Relaxed structures: P-3m1 TiTe2(0001) on Fm-3m Cu(111)

3 cells of TiTe2(0001) on 7 of Cu(111), with [01-10] along [2-31]; the film is strained by +1.9% and +1.9% in the plane and −2.1% along its normal. The learned potential PET-MAD placed the film on the substrate, for up to three pairs of terminations. DFT then relaxed up to 6 Å on each side of the interface, with the rest of the substrate held and the rest of the film rigid, and the same atoms of each slab alone.

The interface (42 Cu, 12 Te and 6 Ti atoms), relaxed in r2SCAN+rVV10:
60
Lattice="-1.262 6.5574 0 -5.0479 -4.3716 0 0 0 35.84" pbc="T T F"
Cu -5.047 -1.462 6.735
Cu -2.523 -1.462 6.735
Cu -3.785 0.724 6.735
Cu -1.261 0.724 6.735
Cu -5.047 2.91 6.735
Cu -2.523 2.91 6.735
Cu -1.261 5.095 6.735
Cu -5.048 -2.92 8.762
Cu -3.786 -0.734 8.762
Cu -1.262 -0.734 8.762
Cu -5.048 1.452 8.762
Cu -2.524 1.452 8.762
Cu -3.786 3.638 8.762
Cu -1.262 3.638 8.762
Cu -3.781 -2.184 10.795
Cu -5.043 0.002 10.795
Cu -2.519 0.002 10.795
Cu -6.305 2.188 10.795
Cu -3.781 2.188 10.795
Cu -1.257 2.188 10.795
Cu -2.519 4.374 10.795
Cu -5.042 -1.459 12.842
Cu -2.521 -1.456 12.848
Cu -3.781 0.725 12.849
Cu -1.263 0.726 12.849
Cu -2.523 2.909 12.841
Cu -1.261 5.1 12.841
Cu -5.046 2.912 12.859
Cu -5.046 -2.918 14.896
Cu -3.778 -0.744 14.905
Cu -1.242 -0.739 14.902
Cu -5.037 1.438 14.895
Cu -2.517 1.456 14.906
Cu -3.766 3.64 14.893
Cu -1.253 3.633 14.867
Cu -3.764 -2.209 16.925
Cu -5.04 -0.025 16.933
Cu -2.506 -0.011 16.912
Cu -6.287 2.186 16.926
Cu -3.783 2.176 16.927
Cu -1.254 2.188 16.936
Cu -2.494 4.362 16.936
Te -4.98 2.906 19.329
Te -1.194 3.633 19.333
Te -2.455 -0.009 19.431
Ti -4.565 0.726 21.076
Ti -0.767 1.452 21.076
Ti -3.298 4.357 21.075
Te -4.142 -1.463 22.693
Te -2.88 2.175 22.693
Te -1.622 5.819 22.693
Te -2.454 -0.008 25.893
Te -4.978 2.906 25.893
Te -1.192 3.635 25.893
Ti -4.559 0.706 27.562
Ti -0.773 1.435 27.562
Ti -3.296 4.349 27.562
Te -4.136 -1.468 29.238
Te -2.874 2.176 29.238
Te -1.612 5.818 29.238

The strained slab of P-3m1 TiTe2(0001) alone (12 Te and 6 Ti atoms), relaxed in r2SCAN+rVV10:
18
Lattice="-1.262 6.5574 0 -5.0479 -4.3716 0 0 0 23.04" pbc="T T F"
Te -2.445 -0.007 6.519
Te -4.969 2.908 6.518
Te -1.183 3.636 6.519
Ti -4.547 0.721 8.198
Ti -0.761 1.45 8.198
Ti -3.285 4.364 8.198
Te -4.129 -1.464 9.857
Te -2.867 2.179 9.857
Te -1.605 5.823 9.857
Te -2.44 -0.002 13.046
Te -4.964 2.913 13.046
Te -1.178 3.641 13.046
Ti -4.544 0.713 14.715
Ti -0.758 1.441 14.715
Ti -3.282 4.356 14.715
Te -4.122 -1.461 16.391
Te -2.86 2.182 16.391
Te -1.598 5.825 16.391
